Relaxed structures: Fm-3m Ag(100) on P212121 BaGeO3(001)

10 cells of Ag(100) on 3 of BaGeO3(001), with [011] along [010]; the film is strained by −1.3% and −4.5% in the plane and +3.8% along its normal. The learned potential PET-MAD placed the film on the substrate, for up to three pairs of terminations. DFT then relaxed up to 6 Å on each side of the interface, with the rest of the substrate held and the rest of the film rigid, and the same atoms of each slab alone.

The strained slab of Fm-3m Ag(100) alone (Ag60), relaxed in r2SCAN+rVV10:
60
Lattice="0 5.7 0 -13.7812 0 0 0 0 24" pbc="T T F"
Ag -11.566 0.708 6.723
Ag -8.81 0.708 6.723
Ag -6.054 0.708 6.723
Ag -3.298 0.708 6.723
Ag -0.542 0.708 6.723
Ag -11.566 3.558 6.723
Ag -8.81 3.558 6.723
Ag -6.054 3.558 6.723
Ag -3.298 3.558 6.723
Ag -0.542 3.558 6.723
Ag -12.944 2.132 8.818
Ag -10.188 2.132 8.818
Ag -7.432 2.132 8.818
Ag -4.675 2.132 8.818
Ag -1.919 2.132 8.818
Ag -12.944 4.982 8.818
Ag -10.188 4.982 8.818
Ag -7.432 4.982 8.818
Ag -4.675 4.982 8.818
Ag -1.919 4.982 8.818
Ag -11.565 0.707 10.939
Ag -8.808 0.707 10.939
Ag -6.052 0.707 10.939
Ag -3.296 0.707 10.939
Ag -0.54 0.707 10.939
Ag -11.565 3.557 10.939
Ag -8.808 3.557 10.939
Ag -6.052 3.557 10.939
Ag -3.296 3.557 10.939
Ag -0.54 3.557 10.939
Ag -12.939 2.132 13.06
Ag -10.183 2.132 13.06
Ag -7.427 2.132 13.06
Ag -4.67 2.132 13.06
Ag -1.914 2.132 13.06
Ag -12.939 4.982 13.06
Ag -10.183 4.982 13.06
Ag -7.427 4.982 13.06
Ag -4.67 4.982 13.06
Ag -1.914 4.982 13.06
Ag -11.568 0.704 15.183
Ag -8.812 0.704 15.183
Ag -6.056 0.704 15.183
Ag -3.299 0.704 15.183
Ag -0.543 0.704 15.183
Ag -11.568 3.554 15.183
Ag -8.812 3.554 15.183
Ag -6.056 3.554 15.183
Ag -3.299 3.554 15.183
Ag -0.543 3.554 15.183
Ag -12.947 2.131 17.277
Ag -10.191 2.131 17.277
Ag -7.434 2.131 17.277
Ag -4.678 2.131 17.277
Ag -1.922 2.131 17.277
Ag -12.947 4.981 17.277
Ag -10.191 4.981 17.277
Ag -7.434 4.981 17.277
Ag -4.678 4.981 17.277
Ag -1.922 4.981 17.277
